Relaxed crystal structures

BeMoO4 (I-4), relaxed in r2SCAN+U:
{"group": "I-4", "cell": {"a": 5.409, "c": 7.776}, "sites": [["Mo", "2a", 0, 0, 0], ["Be", "2c", 0, 0.5, 0.25], ["O", "8g", 0.0504, 0.261, 0.1302]]}

InMo(BO3)2 (R-3), relaxed in r2SCAN+U:
{"group": "R-3", "cell": {"a": 4.823, "c": 15.395}, "sites": [["In", "3a", 0, 0, 0], ["Mo", "3b", 0, 0, 0.5], ["B", "6c", 0, 0, 0.2495], ["O", "18f", 0.2832, -0.0041, 0.2496]]}

MoBO3 (Cmcm), relaxed in r2SCAN+U:
{"group": "Cmcm", "cell": {"a": 3.306, "b": 8.594, "c": 7.482}, "sites": [["Mo", "4a", 0, 0, 0], ["B", "4c", 0, 0.2832, 0.25], ["O", "4c", 0, 0.1247, 0.25], ["O", "8f", 0, 0.3641, 0.0909]]}
